Relaxed structures from a DFT study of an O vacancy near the interface of amorphous SiO2 on amorphous InGaZnO4 (model 2)

They can include metastable forms and reference structures, such as a clean host or a free molecule. Learned potentials proposed many of the starting structures, and made any amorphous part.

A periodic cell (Ga40In40O299Si70Zn40), relaxed in HSE06:
489
Lattice="11 11 0 -11 11 0 0 0 26.7144" pbc="T T T"
In 0.023 9.024 0.04
In -2.615 5.669 0.062
O -7.442 9.062 0.117
O 3.538 9.05 0.126
O -4.072 12.354 0.137
O 6.955 12.396 0.142
In -2.676 16.602 0.085
In -0.019 20.037 0.084
Zn -1.975 12.145 0.197
Zn 9.015 12.155 0.217
O -3.75 3.883 0.539
Zn -0.233 3.492 0.63
Zn -0.298 14.51 0.641
O -3.794 14.831 0.581
O -4.26 6.826 0.724
O 6.734 6.838 0.737
Zn -5.178 11.004 0.829
O -4.202 9.383 0.879
O 6.816 9.408 0.93
O -1.244 10.529 0.926
Zn 5.885 11.074 0.93
O 9.741 10.56 0.994
Ga -8.458 10.529 1.096
Ga 2.555 10.522 1.104
Zn 2.689 7.567 1.235
Zn 2.68 18.572 1.217
O -1.207 7.832 1.301
O -1.202 18.878 1.384
O 3.983 6.255 1.715
O -1.493 13.377 1.742
Zn 2.347 13.574 1.733
O 3.985 17.272 1.703
O -1.474 2.412 1.765
Zn 2.42 2.552 1.754
O 1.467 9.172 1.805
O -6.776 11.048 1.78
O 4.24 11.017 1.797
O 1.475 20.179 1.803
O 0.996 15.069 2.037
O 1.052 4.042 2.053
O -1.927 5.339 2.078
O -1.917 16.289 2.057
In -2.468 9.227 2.194
O -9.36 11.865 2.151
O 1.644 11.856 2.152
Zn -0.271 6.558 2.349
In 8.508 9.227 2.292
Zn -0.279 17.525 2.339
Zn -0.452 0.75 2.437
Zn -0.404 11.742 2.395
In -3.082 3.439 2.608
In 5.755 6.631 2.593
In -5.256 6.676 2.584
In -3.197 14.231 2.687
O 1.511 6.83 2.949
O -7.353 14.356 2.941
O 1.514 17.841 2.932
O 3.535 14.36 2.959
In 2.877 5.255 3.205
In 2.865 16.273 3.196
O -3.542 7.704 3.43
O 6.618 13.041 3.405
O 7.476 7.614 3.459
Ga -6.43 10.31 3.469
Ga 4.561 10.278 3.485
O -2.006 10.816 3.459
O 8.926 10.825 3.544
O -4.222 5.108 3.643
Ga 1.637 8.597 3.637
Ga 1.649 19.591 3.627
O -7.448 8.8 3.712
O 3.528 8.779 3.733
O -4.618 10.375 3.7
O -4.25 16.04 3.654
In 0.089 3.62 3.832
Ga -2.509 6.021 3.808
O 6.358 10.2 3.782
In 0.072 14.627 3.829
Ga -2.493 16.921 3.78
Zn 4.81 13.419 4.022
Ga -3.516 11.872 4.086
O 0.156 1.646 4.238
Zn -9.117 11.793 4.238
O 0.147 12.65 4.231
Zn -6.3 13.4 4.205
Zn 1.903 11.833 4.276
O -1.831 4.071 4.385
O 4.448 6.287 4.423
O -0.937 6.744 4.411
Ga 7.357 11.676 4.434
O -1.858 15.041 4.387
O 4.45 17.292 4.413
O -0.919 17.667 4.399
O -7.168 11.646 4.505
O 3.857 11.643 4.506
O 0.912 10.017 4.61
O 0.92 21.007 4.607
O 1.55 4.658 5.083
Zn 6.888 8.674 5.117
Zn -4.104 8.81 5.057
O 1.55 15.664 5.073
Zn -0.949 11.115 5.152
Zn 10.073 11.105 5.156
Ga -5.263 16.184 5.342
Ga 5.744 16.177 5.326
Ga -7.264 7.756 5.448
Ga 3.712 7.737 5.462
O 1.782 7.798 5.545
O 1.8 18.8 5.531
O -2.462 12.355 5.572
O -6.473 14.73 5.628
O 4.57 14.693 5.58
O 8.619 12.353 5.656
O -5.943 9.073 5.922
O 5.023 9.03 5.979
In 0.233 6.384 6.113
O -4.353 6.746 6.122
O -2.675 9.609 6.087
O 8.31 9.574 6.103
Ga 2.777 14.653 6.13
In 0.254 17.355 6.096
Ga 2.735 3.674 6.2
O 6.631 6.75 6.152
O 6.164 11.98 6.257
O -4.96 12.103 6.328
O -8.626 12.848 6.318
O 2.352 12.847 6.274
In -1.986 3.258 6.391
O -3.95 4.241 6.399
In -2.009 14.24 6.387
O -3.97 15.25 6.422
Ga 1.088 9.514 6.457
In 4.306 11.083 6.524
Ga 1.102 20.493 6.459
In -6.739 11.128 6.567
O -10.986 10.994 6.909
O -0.009 11.011 6.905
O 3.942 6.704 7.043
O 3.963 17.752 7.039
O -1.454 5.33 7.088
O -1.459 16.324 7.089
Zn -3.257 11.389 7.182
Ga -3.267 5.815 7.313
O -8.297 9.886 7.272
O 2.686 9.91 7.269
Zn 7.849 11.401 7.295
Zn 6.156 13.714 7.269
Ga -3.264 16.812 7.328
Ga 0.879 1.517 7.417
O -0.128 3.045 7.369
O -0.142 8.362 7.434
Ga 0.88 12.529 7.396
Zn -4.855 13.755 7.358
O -0.148 14.041 7.359
O -0.13 19.35 7.439
Zn -5.418 7.798 7.46
Zn 5.54 7.763 7.505
Ga -1.962 8.871 7.571
Ga -1.953 19.849 7.581
O 2.827 15.161 7.881
O 2.793 4.158 7.952
O -2.952 13.285 8.118
O 8.048 13.296 8.134
O 1.034 6.126 8.162
O 1.049 17.118 8.154
O -2.791 7.421 8.331
Ga 2.942 6.007 8.391
Ga 2.958 16.997 8.356
O -2.786 18.408 8.351
Zn -0.082 4.553 8.604
O 4.402 11.634 8.595
Zn -0.095 15.556 8.58
O -6.644 11.639 8.659
O 8.366 10.132 8.785
O -2.662 10.153 8.758
Zn -7.699 13.529 8.92
Zn 3.318 13.549 8.875
O -5.577 8.773 9.039
O 5.4 14.095 9.001
O -3.832 5.289 9.056
O 5.408 8.757 9.071
O -9.389 12.488 9.102
O 1.635 12.504 9.076
O -5.617 14.1 9.079
O -3.832 16.28 9.075
Ga 0.63 7.844 9.22
In -7.46 9.708 9.196
In 3.533 9.724 9.175
Ga 0.637 18.835 9.226
O 2.538 7.756 9.546
O 2.543 18.757 9.551
Ga -2.41 2.718 9.817
O 4.156 5.8 9.831
Ga -2.323 6.216 9.816
Ga -2.406 13.708 9.801
O 4.143 16.781 9.814
Ga -2.313 17.203 9.828
Ga -5.359 15.697 9.949
Ga 5.636 15.683 9.909
O 0.476 9.595 10.031
Zn -1.193 10.599 9.988
Zn 9.81 10.589 10.037
O -1.528 4.413 10.127
O -1.519 15.404 10.123
O 0.475 20.585 10.052
O -1.065 1.524 10.203
O -0.708 7.103 10.229
O -1.05 12.526 10.179
O -0.698 18.093 10.237
In -3.967 9.01 10.27
In 7.019 8.987 10.302
In 5.285 12.377 10.395
In -5.744 12.368 10.452
Ga 0.678 13.004 10.536
Ga 0.664 2.002 10.561
O 1.022 3.799 10.923
O -7.34 13.63 10.898
O 3.703 13.655 10.85
O 1.039 14.793 10.917
O -7.539 10.548 11.087
O 3.45 10.564 11.059
O -3.641 13.178 11.107
O 7.341 13.175 11.103
Ga 3.67 7.088 11.162
O -3.161 7.174 11.169
Ga 3.657 18.074 11.153
O -3.153 18.155 11.185
O -4.91 10.655 11.299
O 6.078 10.664 11.289
O -2.283 9.765 11.506
O 8.695 9.752 11.53
Ga 2.718 3.905 11.715
In 1.534 10.11 11.741
Ga 2.739 14.893 11.697
O 5.925 15.773 11.735
In -9.461 10.105 11.755
O -5.085 15.774 11.773
Zn -0.448 4.688 11.924
O -5.756 7.868 11.893
O 5.263 7.881 11.902
Zn -0.434 15.68 11.915
O 0.9 1.095 12.131
O 0.906 12.101 12.111
In -1.376 7.972 12.24
O 2.979 5.679 12.266
O 2.664 8.262 12.282
O 2.98 16.665 12.26
In -1.372 18.963 12.252
O 2.653 19.246 12.287
In -3.37 11.423 12.42
In 7.605 11.419 12.439
Zn -4.081 14.404 12.686
Zn 6.904 14.411 12.677
O -0.262 6.331 12.833
In -4.344 6.448 12.763
In -6.647 9.629 12.776
In 4.357 9.658 12.753
O -0.265 17.316 12.84
In -4.336 17.446 12.787
Zn 1.428 7.05 13.191
Zn 1.425 18.035 13.194
O 0.28 9.07 13.301
O 0.271 20.065 13.308
O 2.592 3.431 13.488
O -4.815 12.829 13.48
O 6.19 12.843 13.496
O 2.624 14.406 13.469
O -0.676 3.455 13.621
O -2.933 4.733 13.562
O -0.665 14.455 13.622
O -2.927 15.731 13.57
O -2.867 7.596 13.826
O -8.581 10.466 13.809
O 2.42 10.484 13.797
O -2.862 18.593 13.843
In 0.943 2.116 13.907
O -2.062 11.672 13.879
O 8.941 11.667 13.876
In 0.957 13.114 13.892
O -5.442 10.476 14.184
O 5.576 10.484 14.166
In 3.458 5.098 14.291
In 3.461 16.086 14.281
O -5.727 6.217 14.422
O 5.27 6.225 14.434
Si 1.117 9.857 14.483
Si 1.112 20.845 14.492
Si -1.84 4.083 14.591
Si -1.827 15.082 14.594
Si -5.396 11.986 14.747
Si 5.609 11.989 14.752
O -10.851 11.058 15.011
O 0.147 11.064 15.004
O 2.159 6.516 15.086
O 2.159 17.497 15.087
Si -1.491 10.953 15.167
Si 9.511 10.953 15.167
O 4.163 12.543 15.233
O -6.84 12.556 15.225
O -2.7 3.008 15.45
Si -2.85 8.09 15.366
O -2.013 9.454 15.376
O 8.984 9.458 15.387
Si -2.846 19.091 15.38
O -2.686 14.005 15.452
O -6.986 8.226 15.62
O 4.019 8.239 15.633
Si -5.711 7.233 15.717
Si 5.289 7.24 15.73
O 1.642 13.448 15.739
O 1.636 2.442 15.752
O -1.142 4.99 15.764
O -4.414 8.151 15.808
O 6.59 8.15 15.825
O 1.426 8.92 15.754
O -1.135 15.991 15.769
O 1.418 19.9 15.758
O -4.411 12.135 16.039
O 6.593 12.125 16.045
Si 2.511 7.777 16.059
Si -7.836 13.412 16.14
Si 3.167 13.411 16.137
Si 2.509 18.76 16.056
O 3.863 3.991 16.172
O 3.869 14.987 16.166
O -2.183 7.182 16.5
O -1.833 11.754 16.517
O 9.176 11.763 16.513
Si -3.027 12.833 16.5
Si 7.975 12.833 16.5
O -2.17 18.186 16.512
O -5.917 6.22 16.962
O 5.077 6.224 16.972
Si -1.602 5.809 17.085
Si -1.599 16.806 17.091
Si 4.649 4.742 17.437
Si 4.657 15.739 17.43
O 2.536 7.513 17.635
O 2.543 18.5 17.633
O -7.811 12.94 17.671
O 3.187 12.945 17.67
O -5.073 14.897 17.844
O 5.937 14.893 17.829
O -2.728 5.025 17.938
O -2.735 16.025 17.931
O -3.056 13.39 18.014
O 7.953 13.388 18.013
O -0.437 6.178 18.145
O -0.44 17.166 18.16
O -10.225 11.768 18.415
O 0.778 11.773 18.412
Si -3.6 3.806 18.518
Si -3.605 14.809 18.522
O 3.651 4.817 18.674
O 3.667 15.812 18.674
Si -8.954 12.753 18.789
Si 2.047 12.759 18.789
Si 2.581 7.905 19.201
O -1.095 9.765 19.247
Si 2.584 18.899 19.197
O 1.426 3.165 19.266
O 1.427 14.17 19.267
O -1.103 20.762 19.254
O -8.002 9.435 19.45
O 2.999 9.439 19.458
Si -0.116 11.043 19.563
Si 10.88 11.039 19.565
Si -0.138 6.534 19.704
Si -0.135 17.53 19.715
O 1.142 7.507 19.787
O 1.146 18.503 19.785
O 3.659 7.035 20.009
O -8.079 12.057 19.963
O 2.924 12.063 19.961
O 3.664 18.032 20.007
O -3.664 3.836 20.122
O -3.657 14.852 20.128
Si 3.799 5.446 20.166
Si 3.808 16.444 20.165
O -1.056 1.119 20.347
O -1.056 12.122 20.343
O -1.299 7.418 20.423
O -1.292 18.417 20.437
O 0.124 5.125 20.479
Si -8.421 10.584 20.52
Si 2.583 10.593 20.525
O 0.13 16.126 20.495
Si -1.685 8.982 20.584
O -10.016 10.5 20.633
O 0.987 10.51 20.635
Si -1.685 19.98 20.596
Si 1.264 3.98 20.654
Si 1.271 14.98 20.659
O -5.753 16.23 20.767
O 5.255 16.235 20.773
O -3.276 9.05 20.936
O 2.644 4.745 21.037
O 7.726 9.04 20.954
O 2.654 15.742 21.036
Si -4.507 15.435 21.378
Si 6.493 15.419 21.375
O 0.992 2.861 21.785
O -1.158 9.966 21.819
O 9.843 9.968 21.827
Si -1.58 11.577 21.784
Si 9.415 11.577 21.788
O 1.002 13.857 21.787
O -3.198 11.527 21.892
O 7.798 11.521 21.897
O -7.778 10.448 21.966
O 3.226 10.465 21.97
O -3.625 5.426 22.238
Si -3.724 9.999 22.203
Si 7.276 9.994 22.218
O -3.646 16.459 22.243
O -5.314 9.873 22.286
O 5.685 9.868 22.301
O -5.109 14.23 22.262
O 5.879 14.216 22.254
O -0.947 1.509 22.934
O -0.936 12.5 22.934
Si -6.565 10.588 22.996
Si 4.434 10.586 23.009
Si 0.473 2.256 23.179
Si 0.478 13.257 23.181
O -2.185 7.371 23.345
O -1.355 4.97 23.41
O -6.117 12.087 23.367
O 4.889 12.081 23.393
O -1.39 15.957 23.411
O -2.18 18.37 23.386
Si -2.723 5.846 23.505
Si -2.744 16.851 23.522
Si -5.685 13.61 23.614
Si 5.316 13.609 23.618
O -3.133 9.7 23.691
O 7.871 9.701 23.705
O -9.614 12.206 24.024
O 1.401 12.217 24.029
O 0.494 3.469 24.228
O -7.039 14.346 24.173
O 3.966 14.35 24.177
O 0.479 14.473 24.223
O 0.958 5.993 24.288
O 0.923 16.994 24.293
Si -2.114 8.626 24.365
O -7.045 9.888 24.355
O 3.938 9.876 24.356
Si -2.114 19.634 24.395
Si -0.2 4.881 24.507
Si -0.232 15.876 24.506
O 3.244 7.331 24.795
O -0.677 9.116 24.824
O -4.546 13.778 24.766
O 6.464 13.793 24.757
O 3.196 18.352 24.778
O -3.437 5.594 24.899
O -3.47 16.591 24.91
O -0.681 20.141 24.855
Si 2.082 6.367 25.388
O -5.417 8.232 25.443
Si -6.985 8.631 25.353
Si 4.031 8.634 25.369
Si 2.051 17.373 25.386
O 5.606 8.284 25.478
Si 1.207 1.268 25.65
Si 3.461 3.507 25.698
Si 1.223 12.278 25.655
Si 3.473 14.526 25.704
O -2.826 8.133 25.765
O -2.815 19.151 25.801
O 2.781 4.953 25.904
O 2.777 15.968 25.893
O -0.789 15.882 26.045
O -0.747 4.887 26.053
O -0.209 1.829 26.187
O -0.195 12.834 26.186
O -8.629 13.367 26.241
O 2.389 13.377 26.247
O -9.457 10.815 26.259
O 1.558 10.821 26.261
Si -4.664 13.823 26.385
Si 6.36 13.861 26.376
Si -4.245 8.157 26.517
O 1.337 7.146 26.588
Si 6.772 8.19 26.56
O 1.316 18.146 26.594
O -6.261 14.13 26.66
O 4.765 14.174 26.66
